Relaxed structures: Pbam Ca2SnO4(010) on Cm ScAl3N4(010) [wurtzite (11-20)]

6 cells of Ca2SnO4(010) on 2 of ScAl3N4(010), with [10-3] along [001]; the film is strained by +2.1% and −1.7% in the plane and +0.0% along its normal. The learned potential PET-MAD placed the film on the substrate, for up to three pairs of terminations. DFT then relaxed up to 6 Å on each side of the interface, with the rest of the substrate held and the rest of the film rigid, and the same atoms of each slab alone.

The interface (72 Al, 48 Ca, 96 N, 96 O, 24 Sc and 24 Sn atoms), relaxed in r2SCAN+rVV10:
360
Lattice="-11.1839 0 0 -5.5923 -10.1111 0 0 0 50.4" pbc="T T F"
Sc -8.468 -5.122 6.588
Sc -2.876 -5.122 6.588
N -6.631 -0.705 6.669
N -1.039 -0.705 6.669
N -12.135 -5.64 6.872
N -6.543 -5.64 6.872
N -8.405 -3.184 6.949
N -2.813 -3.184 6.949
Al -13.763 -9.981 7.039
Al -8.171 -9.981 7.039
N -13.919 -8.177 6.955
N -8.327 -8.177 6.955
Al -12.369 -2.451 7.073
Al -6.777 -2.451 7.073
Al -12.293 -7.402 7.166
Al -6.701 -7.402 7.166
N -9.457 -5.697 8.283
N -3.865 -5.697 8.283
Sc -11.158 -0.051 8.264
Sc -5.566 -0.051 8.264
Al -14.947 -7.564 8.409
Al -9.355 -7.564 8.409
Al -11.202 -5.015 8.362
Al -5.61 -5.015 8.362
N -11.183 -3.051 8.417
N -5.591 -3.051 8.417
Al -9.316 -2.51 8.405
Al -3.724 -2.51 8.405
N -9.179 -0.597 8.403
N -3.587 -0.597 8.403
N -11.178 -8.078 8.46
N -5.586 -8.078 8.46
Sc -8.412 -5.071 9.941
Sc -2.82 -5.071 9.941
N -6.603 -0.631 9.941
N -1.012 -0.631 9.941
Al -13.936 -10.076 10.009
Al -8.344 -10.076 10.009
N -13.956 -8.103 10.014
N -8.364 -8.103 10.014
N -12.001 -5.588 10.006
N -6.409 -5.588 10.006
N -8.4 -2.994 10.029
N -2.808 -2.994 10.029
Al -12.14 -2.508 10.034
Al -6.548 -2.508 10.034
Al -12.09 -7.496 10.05
Al -6.498 -7.496 10.05
N -11.182 -8.033 11.595
N -5.59 -8.033 11.595
Al -14.914 -7.567 11.595
Al -9.322 -7.567 11.595
N -9.426 -5.697 11.595
N -3.834 -5.697 11.595
Al -11.147 -5.003 11.595
Al -5.555 -5.003 11.595
N -11.145 -3.044 11.595
N -5.553 -3.044 11.595
Al -9.278 -2.43 11.595
Al -3.686 -2.43 11.595
N -9.187 -0.528 11.595
N -3.595 -0.528 11.595
Sc -11.183 -0.002 11.595
Sc -5.591 -0.002 11.595
Al -13.943 -10.059 13.196
Al -8.351 -10.059 13.196
N -13.941 -8.099 13.196
N -8.349 -8.099 13.196
Al -12.074 -7.486 13.196
Al -6.482 -7.486 13.196
N -11.983 -5.584 13.196
N -6.391 -5.584 13.196
Sc -13.979 -5.057 13.196
Sc -8.387 -5.057 13.196
N -8.386 -2.977 13.196
N -2.794 -2.977 13.196
Al -12.117 -2.511 13.196
Al -6.525 -2.511 13.196
N -6.63 -0.641 13.196
N -1.038 -0.641 13.196
N -11.182 -8.033 14.796
N -5.59 -8.033 14.796
Al -14.914 -7.567 14.796
Al -9.322 -7.567 14.796
N -9.426 -5.697 14.796
N -3.834 -5.697 14.796
Al -11.147 -5.003 14.796
Al -5.555 -5.003 14.796
N -11.145 -3.044 14.796
N -5.553 -3.044 14.796
Al -9.278 -2.43 14.796
Al -3.686 -2.43 14.796
N -9.187 -0.528 14.796
N -3.595 -0.528 14.796
Sc -11.183 -0.002 14.796
Sc -5.591 -0.002 14.796
Al -13.943 -10.059 16.397
Al -8.351 -10.059 16.397
N -13.941 -8.099 16.397
N -8.349 -8.099 16.397
Al -12.074 -7.486 16.397
Al -6.482 -7.486 16.397
N -11.983 -5.584 16.397
N -6.391 -5.584 16.397
Sc -13.979 -5.057 16.397
Sc -8.387 -5.057 16.397
N -8.386 -2.977 16.397
N -2.794 -2.977 16.397
Al -12.117 -2.511 16.397
Al -6.525 -2.511 16.397
N -6.63 -0.641 16.397
N -1.038 -0.641 16.397
N -11.182 -8.033 17.998
N -5.59 -8.033 17.998
Al -14.914 -7.567 17.998
Al -9.322 -7.567 17.998
N -9.426 -5.697 17.998
N -3.834 -5.697 17.998
Al -11.147 -5.003 17.998
Al -5.555 -5.003 17.998
N -11.145 -3.044 17.998
N -5.553 -3.044 17.998
Al -9.278 -2.43 17.998
Al -3.686 -2.43 17.998
N -9.187 -0.528 17.998
N -3.595 -0.528 17.998
Sc -11.183 -0.002 17.998
Sc -5.591 -0.002 17.998
N -12.016 -5.603 19.544
Al -12.142 -2.49 19.522
Al -13.903 -10.088 19.57
Al -8.383 -10.04 19.619
N -13.956 -8.114 19.588
N -8.364 -8.061 19.624
Al -12.089 -7.502 19.562
Al -6.484 -7.482 19.597
N -6.382 -5.58 19.635
Sc -8.387 -5.099 19.642
N -8.361 -3.037 19.574
N -2.816 -2.991 19.577
Al -6.525 -2.516 19.628
N -1.062 -0.617 19.578
Sc -2.823 -5.079 19.656
N -6.571 -0.631 19.667
N -11.154 -3.073 21.036
Sc -16.707 -10.098 21.148
N -11.19 -8.018 21.125
Al -11.184 -5.003 21.112
Al -3.758 -2.445 21.132
N -9.156 -0.666 21.084
N -5.605 -8.024 21.192
Al -14.922 -7.595 21.192
Al -9.366 -7.51 21.213
Al -9.279 -2.542 21.168
N -3.671 -0.522 21.217
N -3.846 -5.731 21.295
N -9.419 -5.619 21.333
Al -5.579 -5.031 21.282
N -5.596 -3.068 21.268
Sc -11.24 -10.096 21.389
Al -12.233 -2.45 22.472
N -12.143 -5.572 22.627
N -2.824 -3.098 22.639
N -1.11 -0.592 22.566
N -13.931 -8.273 22.7
Al -12.115 -7.487 22.692
Al -8.394 -0.133 22.662
Al -8.361 -9.958 22.76
N -8.413 -7.995 22.84
Al -6.512 -7.534 22.79
N -8.372 -3.057 22.896
N -6.347 -5.619 22.965
Sc -2.921 -5.193 22.992
Al -6.505 -2.554 22.96
Sc -8.424 -5.13 23.072
N -6.647 -0.708 23.051
Al -11.373 -4.651 24.04
N -11.261 -2.806 23.958
Al -3.667 -2.348 24.061
N -9.465 -0.418 24.148
N -5.688 -8.418 24.246
N -11.238 -8.116 24.153
Al -14.992 -8.366 24.302
Al -9.496 -2.306 24.252
Al -9.549 -7.522 24.399
N -3.061 -0.689 24.412
Sc -0.36 -0.546 24.449
N -5.273 -3.172 24.529
N -9.805 -5.607 24.622
Al -5.423 -5.198 24.606
N -3.775 -6.197 24.697
Sc -12.239 -9.673 24.843
O -12.437 -4.871 25.531
O -13.894 -8.545 25.811
O -8.475 -8.04 25.878
Sn -6.375 -7.918 26.047
O -6.339 -5.881 25.977
O -9.735 -3 25.956
Sn -13.522 -6.562 26.144
O -7.398 -1.58 26.093
O -10.751 -10.044 26.199
Sn -3.033 -0.054 26.329
Sn -5.446 -1.963 26.536
O -0.939 -0.025 26.49
Sn -10.642 -5.278 26.552
Sn -8.053 -3.449 26.846
O -3.455 -2.029 26.976
O -11.698 -6.936 27.113
O -8.852 -5.218 27.414
O -6.173 -3.632 27.388
O -5.927 -7.78 28.024
O -14.249 -6.043 27.98
Ca -10.858 -2.006 27.99
Ca -10.918 -8.839 28.226
Ca -5.316 -5.48 28.161
O -11.391 -4.279 28.182
Ca -2.455 -3.709 28.154
Ca -8.004 -0.417 28.154
O -8.708 -9.476 28.26
Ca -8.16 -7.107 28.349
O -8.669 -2.595 28.549
O -5.856 -1.087 28.451
O -10.06 -0.124 29.333
Ca -6.712 -9.657 29.408
O -12.929 -8.577 29.372
O -10.107 -6.879 29.435
Ca -12.308 -6.26 29.422
O -4.389 -3.568 29.408
O -1.605 -1.843 29.355
Ca -15.129 -7.955 29.48
O -7.241 -5.218 29.452
Ca -3.881 -1.223 29.519
Ca -9.512 -4.519 29.623
Ca -6.636 -2.882 29.654
O -7.596 -7.871 30.743
O -10.401 -9.533 30.791
O -4.788 -6.207 30.767
O -13.171 -4.497 30.772
O -7.606 -1.096 30.845
O -10.402 -2.795 30.864
Sn -12.461 -9.261 31.265
Sn -9.665 -7.575 31.265
Sn -6.869 -5.89 31.265
Sn -4.073 -4.205 31.265
Sn -12.461 -2.52 31.265
Sn -9.665 -0.835 31.265
O -14.525 -8.973 31.737
O -11.729 -7.288 31.737
O -8.933 -5.603 31.737
O -6.136 -3.918 31.737
O -3.341 -2.233 31.737
O -0.544 -0.547 31.737
Ca -7.052 -8.875 33.021
Ca -4.256 -7.19 33.021
Ca -12.644 -5.505 33.021
Ca -9.848 -3.82 33.021
Ca -7.052 -2.135 33.021
Ca -4.256 -0.449 33.021
O -12.075 -9.926 33.14
O -9.279 -8.241 33.14
O -6.483 -6.556 33.14
O -3.687 -4.871 33.14
O -12.075 -3.185 33.14
O -9.279 -1.5 33.14
O -5.084 -9.083 34.23
O -13.472 -7.398 34.23
O -10.676 -5.713 34.23
O -7.88 -4.027 34.23
O -5.084 -2.342 34.23
O -2.288 -0.657 34.23
Ca -14.041 -9.718 34.349
Ca -11.245 -8.033 34.349
Ca -8.449 -6.348 34.349
Ca -5.653 -4.663 34.349
Ca -2.857 -2.978 34.349
Ca -11.245 -1.292 34.349
O -10.331 -9.816 35.632
O -7.535 -8.131 35.632
O -4.739 -6.446 35.632
O -13.127 -4.76 35.632
O -10.331 -3.075 35.632
O -7.535 -1.39 35.632
Sn -8.268 -10.102 36.105
Sn -5.471 -8.417 36.105
Sn -13.859 -6.732 36.105
Sn -11.063 -5.046 36.105
Sn -8.267 -3.361 36.105
Sn -5.471 -1.676 36.105
O -14.59 -8.703 36.578
O -11.794 -7.018 36.578
O -8.998 -5.333 36.578
O -6.202 -3.647 36.578
O -3.406 -1.962 36.578
O -0.61 -0.277 36.578
Ca -10.878 -8.801 37.862
Ca -8.082 -7.116 37.862
Ca -5.286 -5.431 37.862
Ca -2.49 -3.746 37.862
Ca -10.878 -2.06 37.862
Ca -8.082 -0.375 37.862
O -8.653 -9.435 37.981
O -5.857 -7.75 37.981
O -14.245 -6.065 37.981
O -11.448 -4.38 37.981
O -8.652 -2.695 37.981
O -5.856 -1.01 37.981
O -12.846 -8.593 39.071
O -10.05 -6.908 39.071
O -7.254 -5.223 39.071
O -4.458 -3.538 39.071
O -1.662 -1.853 39.071
O -10.05 -0.168 39.071
Ca -6.683 -9.643 39.189
Ca -15.071 -7.958 39.189
Ca -12.275 -6.273 39.189
Ca -9.479 -4.588 39.189
Ca -6.683 -2.903 39.189
Ca -3.887 -1.218 39.189
O -10.4 -9.547 40.465
O -7.604 -7.862 40.465
O -4.808 -6.177 40.465
O -13.195 -4.492 40.465
O -10.399 -2.807 40.465
O -7.603 -1.121 40.465
Sn -12.463 -9.263 40.939
Sn -9.667 -7.578 40.939
Sn -6.871 -5.893 40.939
Sn -4.075 -4.208 40.939
Sn -12.463 -2.523 40.939
Sn -9.667 -0.838 40.939
O -14.526 -8.981 41.377
O -11.73 -7.296 41.377
O -8.934 -5.611 41.377
O -6.138 -3.926 41.377
O -3.342 -2.24 41.377
O -0.546 -0.555 41.377
Ca -7.081 -8.873 42.69
Ca -4.285 -7.187 42.69
Ca -12.673 -5.502 42.69
Ca -9.877 -3.817 42.69
Ca -7.081 -2.132 42.69
Ca -4.285 -0.447 42.69
O -12.1 -9.894 42.845
O -9.304 -8.209 42.845
O -6.508 -6.524 42.845
O -3.712 -4.838 42.845
O -12.1 -3.153 42.845
O -9.304 -1.468 42.845
Ca -14.189 -9.495 43.819
O -5.14 -9.061 43.817
Ca -11.393 -7.81 43.819
O -13.528 -7.376 43.817
Ca -8.597 -6.124 43.819
O -10.732 -5.691 43.817
Ca -5.801 -4.439 43.819
O -7.936 -4.006 43.817
Ca -3.005 -2.754 43.819
O -5.14 -2.32 43.817
Ca -11.393 -1.069 43.819
O -2.344 -0.635 43.817

The strained slab of Pbam Ca2SnO4(010) alone (48 Ca, 96 O and 24 Sn atoms), relaxed in r2SCAN+rVV10:
168
Lattice="-11.1839 0 0 -5.5923 -10.1111 0 0 0 32" pbc="T T F"
O -10.208 -10.02 7.077
O -7.412 -8.335 7.077
O -4.616 -6.65 7.077
O -13.004 -4.964 7.077
O -10.208 -3.279 7.077
O -7.412 -1.594 7.077
Sn -5.438 -8.458 7.668
Sn -13.826 -6.773 7.668
Sn -11.03 -5.087 7.668
Sn -8.234 -3.402 7.668
Sn -5.438 -1.717 7.668
Sn -2.642 -0.032 7.668
O -14.567 -8.725 8.05
O -11.771 -7.039 8.05
O -8.975 -5.354 8.05
O -6.179 -3.669 8.05
O -3.383 -1.984 8.05
O -0.587 -0.299 8.05
Ca -10.878 -8.797 9.239
Ca -8.082 -7.112 9.239
Ca -5.286 -5.427 9.239
Ca -2.49 -3.741 9.239
Ca -10.878 -2.056 9.239
Ca -8.082 -0.371 9.239
O -8.653 -9.423 9.491
O -5.857 -7.738 9.491
O -14.245 -6.053 9.491
O -11.449 -4.368 9.491
O -8.653 -2.683 9.491
O -5.857 -0.997 9.491
O -12.835 -8.592 10.503
O -10.039 -6.907 10.503
O -7.243 -5.222 10.503
O -4.447 -3.536 10.502
O -1.651 -1.851 10.503
O -10.038 -0.166 10.502
Ca -6.676 -9.636 10.687
Ca -15.064 -7.95 10.687
Ca -12.268 -6.265 10.687
Ca -9.472 -4.58 10.687
Ca -6.676 -2.895 10.687
Ca -3.88 -1.21 10.687
O -10.381 -9.554 11.938
O -7.585 -7.869 11.938
O -4.789 -6.183 11.938
O -13.177 -4.498 11.938
O -10.381 -2.813 11.938
O -7.585 -1.128 11.938
Sn -12.448 -9.268 12.379
Sn -9.652 -7.583 12.379
Sn -6.856 -5.898 12.379
Sn -4.06 -4.213 12.379
Sn -12.448 -2.527 12.379
Sn -9.652 -0.842 12.379
O -14.512 -8.981 12.851
O -11.716 -7.296 12.851
O -8.919 -5.611 12.851
O -6.123 -3.926 12.851
O -3.327 -2.24 12.851
O -0.531 -0.555 12.851
Ca -7.039 -8.883 14.135
Ca -4.243 -7.198 14.135
Ca -12.631 -5.513 14.135
Ca -9.835 -3.828 14.135
Ca -7.039 -2.142 14.135
Ca -4.243 -0.457 14.135
O -12.062 -9.934 14.254
O -9.266 -8.249 14.254
O -6.47 -6.564 14.254
O -3.674 -4.878 14.254
O -12.062 -3.193 14.254
O -9.265 -1.508 14.254
O -5.071 -9.091 15.344
O -13.459 -7.405 15.344
O -10.663 -5.72 15.344
O -7.867 -4.035 15.344
O -5.071 -2.35 15.344
O -2.275 -0.665 15.344
Ca -14.028 -9.726 15.463
Ca -11.232 -8.041 15.463
Ca -8.436 -6.356 15.463
Ca -5.64 -4.67 15.463
Ca -2.844 -2.985 15.463
Ca -11.232 -1.3 15.463
O -10.318 -9.824 16.746
O -7.522 -8.139 16.746
O -4.726 -6.453 16.746
O -13.114 -4.768 16.746
O -10.318 -3.083 16.746
O -7.522 -1.398 16.746
Sn -8.254 -10.11 17.219
Sn -5.458 -8.424 17.219
Sn -13.846 -6.739 17.219
Sn -11.05 -5.054 17.219
Sn -8.254 -3.369 17.219
Sn -5.458 -1.684 17.219
O -14.577 -8.711 17.692
O -11.781 -7.026 17.692
O -8.985 -5.34 17.692
O -6.189 -3.655 17.692
O -3.393 -1.97 17.692
O -0.597 -0.285 17.692
Ca -10.865 -8.809 18.976
Ca -8.069 -7.124 18.976
Ca -5.273 -5.438 18.976
Ca -2.477 -3.753 18.976
Ca -10.864 -2.068 18.976
Ca -8.068 -0.383 18.976
O -8.64 -9.443 19.094
O -5.843 -7.758 19.094
O -14.231 -6.073 19.094
O -11.435 -4.388 19.094
O -8.639 -2.702 19.094
O -5.843 -1.017 19.094
O -12.833 -8.601 20.184
O -10.037 -6.916 20.184
O -7.241 -5.231 20.184
O -4.445 -3.546 20.184
O -1.649 -1.86 20.184
O -10.037 -0.175 20.184
Ca -6.67 -9.651 20.303
Ca -15.058 -7.966 20.303
Ca -12.262 -6.281 20.303
Ca -9.466 -4.596 20.303
Ca -6.67 -2.91 20.303
Ca -3.874 -1.225 20.303
O -10.386 -9.555 21.579
O -7.59 -7.87 21.579
O -4.794 -6.185 21.579
O -13.182 -4.5 21.579
O -10.386 -2.814 21.579
O -7.59 -1.129 21.579
Sn -12.45 -9.271 22.053
Sn -9.654 -7.586 22.053
Sn -6.858 -5.901 22.053
Sn -4.062 -4.216 22.053
Sn -12.45 -2.53 22.053
Sn -9.654 -0.845 22.053
O -14.513 -8.989 22.491
O -11.717 -7.304 22.491
O -8.921 -5.619 22.491
O -6.125 -3.933 22.491
O -3.329 -2.248 22.491
O -0.533 -0.563 22.491
Ca -7.068 -8.88 23.804
Ca -4.272 -7.195 23.804
Ca -12.66 -5.51 23.804
Ca -9.864 -3.825 23.804
Ca -7.068 -2.139 23.804
Ca -4.272 -0.454 23.804
O -12.087 -9.902 23.959
O -9.291 -8.216 23.959
O -6.495 -6.531 23.959
O -3.699 -4.846 23.959
O -12.087 -3.161 23.959
O -9.291 -1.476 23.959
Ca -14.176 -9.502 24.933
O -5.127 -9.069 24.931
Ca -11.38 -7.817 24.933
O -13.515 -7.384 24.931
Ca -8.584 -6.132 24.933
O -10.719 -5.699 24.931
Ca -5.788 -4.447 24.933
O -7.923 -4.013 24.931
Ca -2.991 -2.762 24.933
O -5.127 -2.328 24.931
Ca -11.379 -1.077 24.933
O -2.331 -0.643 24.931

The interface (72 Al, 48 Ca, 96 N, 96 O, 24 Sc and 24 Sn atoms), relaxed in r2SCAN+rVV10:
360
Lattice="-11.1839 0 0 -5.5923 -10.1111 0 0 0 51.2" pbc="T T F"
Sc -8.468 -5.122 6.692
Sc -2.876 -5.122 6.692
N -6.631 -0.705 6.773
N -1.039 -0.705 6.773
N -12.135 -5.64 6.976
N -6.543 -5.64 6.976
Al -13.763 -9.981 7.142
Al -8.171 -9.981 7.142
N -13.919 -8.177 7.058
N -8.327 -8.177 7.058
N -8.405 -3.184 7.053
N -2.813 -3.184 7.053
Al -12.369 -2.451 7.177
Al -6.777 -2.451 7.177
Al -12.293 -7.402 7.27
Al -6.701 -7.402 7.27
N -9.457 -5.697 8.387
N -3.865 -5.697 8.387
Sc -11.158 -0.051 8.368
Sc -5.566 -0.051 8.368
Al -14.947 -7.564 8.513
Al -9.355 -7.564 8.513
Al -11.202 -5.015 8.465
Al -5.61 -5.015 8.465
N -11.183 -3.051 8.521
N -5.591 -3.051 8.521
Al -9.316 -2.51 8.509
Al -3.724 -2.51 8.509
N -9.179 -0.597 8.506
N -3.587 -0.597 8.506
N -11.178 -8.078 8.564
N -5.586 -8.078 8.564
Sc -8.412 -5.071 10.044
Sc -2.82 -5.071 10.044
N -6.603 -0.631 10.045
N -1.012 -0.631 10.045
Al -13.936 -10.076 10.113
Al -8.344 -10.076 10.113
N -13.956 -8.103 10.117
N -8.364 -8.103 10.117
N -12.001 -5.588 10.11
N -6.409 -5.588 10.11
N -8.4 -2.994 10.132
N -2.808 -2.994 10.132
Al -12.14 -2.508 10.138
Al -6.548 -2.508 10.138
Al -12.09 -7.496 10.154
Al -6.498 -7.496 10.154
N -11.182 -8.033 11.698
N -5.59 -8.033 11.698
Al -14.914 -7.567 11.698
Al -9.322 -7.567 11.698
N -9.426 -5.697 11.698
N -3.834 -5.697 11.698
Al -11.147 -5.003 11.698
Al -5.555 -5.003 11.698
N -11.145 -3.044 11.698
N -5.553 -3.044 11.698
Al -9.278 -2.43 11.698
Al -3.686 -2.43 11.698
N -9.187 -0.528 11.698
N -3.595 -0.528 11.698
Sc -11.183 -0.002 11.698
Sc -5.591 -0.002 11.698
Al -13.943 -10.059 13.299
Al -8.351 -10.059 13.299
N -13.941 -8.099 13.299
N -8.349 -8.099 13.299
Al -12.074 -7.486 13.299
Al -6.482 -7.486 13.299
N -11.983 -5.584 13.299
N -6.391 -5.584 13.299
Sc -13.979 -5.057 13.299
Sc -8.387 -5.057 13.299
N -8.386 -2.977 13.299
N -2.794 -2.977 13.299
Al -12.117 -2.511 13.299
Al -6.525 -2.511 13.299
N -6.63 -0.641 13.299
N -1.038 -0.641 13.299
N -11.182 -8.033 14.9
N -5.59 -8.033 14.9
Al -14.914 -7.567 14.9
Al -9.322 -7.567 14.9
N -9.426 -5.697 14.9
N -3.834 -5.697 14.9
Al -11.147 -5.003 14.9
Al -5.555 -5.003 14.9
N -11.145 -3.044 14.9
N -5.553 -3.044 14.9
Al -9.278 -2.43 14.9
Al -3.686 -2.43 14.9
N -9.187 -0.528 14.9
N -3.595 -0.528 14.9
Sc -11.183 -0.002 14.9
Sc -5.591 -0.002 14.9
Al -13.943 -10.059 16.501
Al -8.351 -10.059 16.501
N -13.941 -8.099 16.501
N -8.349 -8.099 16.501
Al -12.074 -7.486 16.501
Al -6.482 -7.486 16.501
N -11.983 -5.584 16.501
N -6.391 -5.584 16.501
Sc -13.979 -5.057 16.501
Sc -8.387 -5.057 16.501
N -8.386 -2.977 16.501
N -2.794 -2.977 16.501
Al -12.117 -2.511 16.501
Al -6.525 -2.511 16.501
N -6.63 -0.641 16.501
N -1.038 -0.641 16.501
N -11.182 -8.033 18.102
N -5.59 -8.033 18.102
Al -14.914 -7.567 18.102
Al -9.322 -7.567 18.102
N -9.426 -5.697 18.102
N -3.834 -5.697 18.102
Al -11.147 -5.003 18.102
Al -5.555 -5.003 18.102
N -11.145 -3.044 18.102
N -5.553 -3.044 18.102
Al -9.278 -2.43 18.102
Al -3.686 -2.43 18.102
N -9.187 -0.528 18.102
N -3.595 -0.528 18.102
Sc -11.183 -0.002 18.102
Sc -5.591 -0.002 18.102
N -6.426 -5.609 19.611
N -2.771 -3.02 19.61
Al -8.348 -10.066 19.701
Al -13.955 -10.037 19.731
N -13.955 -8.08 19.726
N -8.351 -8.113 19.693
Al -12.072 -7.521 19.726
Al -6.49 -7.509 19.672
N -11.977 -5.598 19.748
Sc -13.983 -5.096 19.703
Sc -8.404 -5.064 19.746
N -8.396 -2.968 19.725
Al -12.109 -2.526 19.697
Al -6.548 -2.47 19.675
N -6.627 -0.602 19.736
N -1.024 -0.647 19.731
Al -5.592 -4.937 21.131
N -5.561 -2.993 21.247
Al -3.662 -2.454 21.155
N -11.194 -8.132 21.309
N -5.62 -8.11 21.279
Al -14.956 -7.583 21.339
Al -9.35 -7.632 21.266
N -3.903 -5.707 21.308
Al -11.109 -5.025 21.345
N -11.128 -3.018 21.304
Al -9.291 -2.383 21.332
N -3.588 -0.569 21.279
N -9.416 -5.754 21.355
N -9.194 -0.459 21.358
Sc -5.616 -0.114 21.433
Sc -0.049 -0.076 21.397
N -6.634 -5.52 22.53
N -2.647 -3.123 22.568
Al -6.613 -7.359 22.698
Sc -13.762 -5.14 22.764
N -8.357 -8.256 22.893
Al -6.658 -2.585 22.902
N -13.95 -7.975 23.018
Al -12.047 -7.633 22.961
N -11.822 -5.719 23.003
Sc -8.522 -4.981 23.025
N -8.515 -2.921 22.968
Al -12.061 -2.507 22.954
Al -2.826 -0.193 22.976
Al -13.976 -10.056 23.064
N -6.671 -0.717 23.092
N -1.019 -0.592 23.192
Al -5.445 -5.289 23.94
Al -3.914 -3.057 23.943
Al -9.555 -7.599 24.148
N -5.461 -7.213 24.231
N -5.721 -3.45 24.282
Sc -5.511 -9.342 24.389
N -3.693 -1.248 24.357
N -11.133 -8.429 24.452
N -3.63 -5.085 24.47
N -11.189 -3.076 24.509
Al -14.815 -6.998 24.555
N -9.408 -5.876 24.618
Al -11.126 -4.948 24.608
Al -9.449 -2.33 24.613
N -9.398 -0.403 24.567
Sc -5.546 -0.453 24.805
Ca -1.55 -1.16 25.846
O -8.807 -3.116 26.181
O -6.102 -9.263 26.252
O -14.397 -7.275 26.256
O -11.631 -5.329 26.31
Ca -6.676 -3.82 26.395
Ca -12.111 -7.603 26.484
O -6.047 -1.493 26.566
Ca -15.004 -9.465 26.724
Ca -9.353 -5.775 26.821
Ca -4.003 -2.325 26.799
O -3.283 -0.226 26.941
Ca -13.542 -5.078 27.531
Ca -10.786 -3.259 27.52
Ca -5.127 -6.738 27.601
O -7.286 -6.119 27.617
O -4.619 -4.454 27.618
O -1.844 -2.789 27.601
O -12.935 -9.452 27.736
Ca -7.802 -8.656 27.717
O -10.123 -7.769 27.704
O -10.095 -1.173 27.821
Ca -7.882 -1.643 27.905
Ca -10.702 -10.032 28.067
O -15.474 -8.514 29.016
O -12.634 -6.797 29.004
O -9.797 -5.081 29.019
O -7.02 -3.486 29.019
O -4.289 -1.84 29.134
O -1.44 -0.097 29.225
Sn -7.719 -5.465 29.529
Sn -2.169 -2.074 29.519
Sn -13.381 -8.754 29.563
Sn -10.551 -7.089 29.554
Sn -4.953 -3.818 29.552
Sn -10.586 -0.422 29.593
O -8.493 -7.369 30.03
O -5.679 -5.748 29.988
O -2.905 -4.051 29.96
O -11.341 -2.377 30.03
O -11.31 -9.02 30.112
O -8.483 -0.608 30.081
Ca -7.588 -9.18 31.307
Ca -4.804 -7.488 31.283
Ca -13.186 -5.769 31.258
Ca -10.38 -4.099 31.254
Ca -7.584 -2.437 31.31
Ca -4.784 -0.773 31.348
O -16.53 -9.807 31.445
O -13.768 -8.075 31.41
O -10.956 -6.397 31.395
O -8.141 -4.752 31.381
O -5.374 -3.109 31.412
O -2.583 -1.417 31.413
O -9.557 -8.965 32.493
O -6.761 -7.28 32.493
O -3.965 -5.595 32.493
O -12.353 -3.91 32.493
O -9.557 -2.224 32.493
O -6.761 -0.539 32.493
Ca -14.58 -10.015 32.612
Ca -11.784 -8.33 32.612
Ca -8.988 -6.645 32.612
Ca -6.192 -4.959 32.612
Ca -3.396 -3.274 32.612
Ca -11.783 -1.589 32.612
O -7.106 -9.917 33.895
O -15.494 -8.232 33.895
O -12.698 -6.547 33.895
O -9.902 -4.862 33.895
O -7.106 -3.177 33.895
O -4.309 -1.491 33.895
Sn -9.17 -9.631 34.368
Sn -6.374 -7.946 34.368
Sn -3.578 -6.261 34.368
Sn -11.965 -4.576 34.368
Sn -9.169 -2.891 34.368
Sn -6.373 -1.205 34.368
O -11.235 -9.345 34.841
O -8.439 -7.66 34.841
O -5.643 -5.975 34.841
O -2.847 -4.29 34.841
O -11.235 -2.604 34.841
O -8.439 -0.919 34.841
Ca -14.947 -9.247 36.125
Ca -12.151 -7.562 36.125
Ca -9.355 -5.877 36.125
Ca -6.559 -4.191 36.125
Ca -3.763 -2.506 36.125
Ca -0.967 -0.821 36.125
O -5.989 -8.613 36.243
O -14.376 -6.927 36.243
O -11.58 -5.242 36.243
O -8.784 -3.557 36.243
O -5.988 -1.872 36.243
O -3.192 -0.187 36.243
O -12.979 -9.455 37.333
O -10.183 -7.769 37.333
O -7.387 -6.084 37.333
O -4.591 -4.399 37.333
O -1.795 -2.714 37.333
O -10.183 -1.029 37.333
Ca -10.754 -10.09 37.452
Ca -7.958 -8.405 37.452
Ca -5.162 -6.719 37.452
Ca -13.55 -5.034 37.452
Ca -10.754 -3.349 37.452
Ca -7.958 -1.664 37.452
O -15.428 -8.502 38.736
O -12.632 -6.816 38.736
O -9.836 -5.131 38.736
O -7.04 -3.446 38.736
O -4.244 -1.761 38.736
O -1.448 -0.076 38.736
Sn -13.364 -8.788 39.208
Sn -10.568 -7.102 39.208
Sn -7.772 -5.417 39.208
Sn -4.976 -3.732 39.208
Sn -2.179 -2.047 39.208
Sn -10.567 -0.362 39.208
O -11.299 -9.075 39.644
O -8.503 -7.39 39.644
O -5.707 -5.705 39.644
O -2.911 -4.02 39.644
O -11.299 -2.335 39.644
O -8.502 -0.65 39.644
Ca -7.594 -9.158 40.889
Ca -4.798 -7.473 40.889
Ca -13.186 -5.787 40.889
Ca -10.39 -4.102 40.889
Ca -7.594 -2.417 40.889
Ca -4.798 -0.732 40.889
O -16.549 -9.796 41.082
O -13.753 -8.111 41.082
O -10.957 -6.426 41.082
O -8.161 -4.741 41.082
O -5.364 -3.055 41.082
O -2.568 -1.37 41.082
O -9.572 -8.944 42.09
O -6.776 -7.259 42.09
O -3.98 -5.574 42.09
O -12.368 -3.889 42.09
O -9.572 -2.204 42.09
O -6.776 -0.518 42.09
Ca -14.592 -10.006 42.354
Ca -11.796 -8.32 42.354
Ca -9 -6.635 42.354
Ca -6.204 -4.95 42.354
Ca -3.408 -3.265 42.354
Ca -11.796 -1.58 42.354
O -7.091 -9.937 43.547
O -15.479 -8.252 43.547
O -12.682 -6.567 43.547
O -9.886 -4.882 43.547
O -7.09 -3.196 43.547
O -4.294 -1.511 43.547
Sn -9.15 -9.668 43.911
Sn -6.354 -7.982 43.911
Sn -3.558 -6.297 43.911
Sn -11.946 -4.612 43.911
Sn -9.15 -2.927 43.911
Sn -6.354 -1.242 43.911
O -11.125 -9.544 44.521
O -8.329 -7.859 44.521
O -5.533 -6.173 44.521
O -2.737 -4.488 44.521
O -11.125 -2.803 44.521
O -8.329 -1.118 44.521
